Relaxed crystal structures

Li2ZnSiS4 (I-4), relaxed in HSE06:
{"group": "I-4", "cell": {"a": 5.554, "c": 10.091}, "sites": [["Li", "2a", 0, 0, 0], ["Li", "2c", 0, 0.5, 0.25], ["Zn", "2b", 0, 0, 0.5], ["Si", "2d", 0, 0.5, 0.75], ["S", "8g", 0.2197, 0.2718, 0.6308]]}

Zn2BeSe3 (Imm2), relaxed in HSE06:
{"group": "Imm2", "cell": {"a": 3.886, "b": 11.68, "c": 5.539}, "sites": [["Be", "2a", 0, 0, 0], ["Zn", "4d", 0, 0.3369, 1.0017], ["Se", "2b", 0, 0.5, 0.7201], ["Se", "4d", 0, 0.1566, 0.7703]]}

CsYZnSe3 (Cmcm), relaxed in HSE06:
{"group": "Cmcm", "cell": {"a": 4.169, "b": 16.145, "c": 10.997}, "sites": [["Cs", "4c", 0, 0.7431, 0.25], ["Y", "4a", 0, 0, 0], ["Zn", "4c", 0, 0.4624, 0.25], ["Se", "8f", 0, 0.3848, 0.0599], ["Se", "4c", 0, 0.0549, 0.25]]}

ZnBeSe2 (Cm), relaxed in HSE06:
{"group": "Cm", "cell": {"a": 12.686, "b": 3.824, "c": 6.695, "beta": 99.54}, "sites": [["Zn", "2a", 0.997, 0, 0.995], ["Zn", "2a", 0.7537, 0, 0.2606], ["Be", "2a", 0.2461, 0, 0.7456], ["Be", "2a", 0.5023, 0, 0.5092], ["Se", "2a", 0.4253, 0, 0.7879], ["Se", "2a", 0.6819, 0, 0.5818], ["Se", "2a", 0.95, 0, 0.3372], ["Se", "2a", 0.1929, 0, 0.0456]]}

ZnBeSe2 (Pmc21), relaxed in HSE06:
{"group": "Pmc2_1", "cell": {"a": 3.808, "b": 6.657, "c": 6.296}, "sites": [["Zn", "2a", 0, 0.3287, 0], ["Be", "2b", 0.5, 0.8402, -0.0035], ["Se", "2a", 0, 0.3163, 0.3901], ["Se", "2b", 0.5, 0.854, 0.3531]]}
